KLaHfZrO6 (Cm)

KLaHfZrO6 was modelled from KLaTi2O6 (C2/m; itself a constructed crystal) by replacing Ti by Zr, then replacing 50% of the Zr by Hf in an ordered pattern.

VASP relaxed the cell in r2SCAN, with PBE PAW potentials (O, K_sv, Zr_sv, La, Hf_pv), a 520 eV cutoff, Gaussian smearing of 0.02 eV. That geometry also served for the hybrid HSE06 (VASP). A copy was also relaxed with PBEsol (VASP).

Computing times, on virtual CPUs of a shared AMD EPYC server
Method | k-points | One run
r2SCAN (VASP) | 5×5×4 | 4.4 min on 4 CPUs
PBEsol (VASP) | 5×5×4 | 2.6 min on 2 CPUs
r2SCAN-L (VASP) | 5×5×4 | 2.5 min on 16 CPUs
mBJ (VASP) | 5×5×4 | 7.3 min on 2 CPUs
HSE06 (VASP) | 3×3×3 | 9 min on 16 CPUs
DD-RSH-CAM (VASP) | 3×3×3 | 7.9 min on 16 CPUs
One run is the wall time to compute the 10-atom cell from scratch, at fixed geometry with those k-points, plus any analysis of its bands, orbitals and charges, which differs between methods. One run of DD-RSH-CAM (VASP) leaves out the run for its permittivity.

{"space_group": "Cm (No. 8)", "abc_angstrom": [11.841, 5.721, 6.04], "angles": [90, 112.88, 90], "sites": [["O", "2a", 0.6327, 0, 0.2895], ["O", "2a", 0.3658, 0, 0.7029], ["O", "4b", 0.3582, 0.2467, 0.1762], ["O", "4b", 0.1405, 0.2575, 0.8244], ["K", "2a", 0.0047, 0, 0.0126], ["Hf", "2a", 0.7243, 0, 0.0921], ["Zr", "2a", 0.2752, 0, 0.9032], ["La", "2a", 0.5, 0, 0.4984]]}

Band gap (eV): r2SCAN gives 4.25, HSE06 gives 5.26, PBEsol gives 3.81
Formation energy (eV/atom): r2SCAN gives −3.425, PBEsol gives −3.205
Volume per atom (Å³): r2SCAN gives 18.85, PBEsol gives 18.57
Harmonic-mean electron mass (m_e): r2SCAN gives 0.589, PBEsol gives 0.572

In r2SCAN the gap is direct; the valence edge is mainly O p. The hybrid DD-RSH-CAM in the program VASP disagrees on the band gap, giving 6.89 eV. The machine-learned potential MACE-MPA-0+D3(BJ) has no result, as it relaxes the crystal to another structure.

At 0 K, r2SCAN finds a vibration that is very soft or unstable.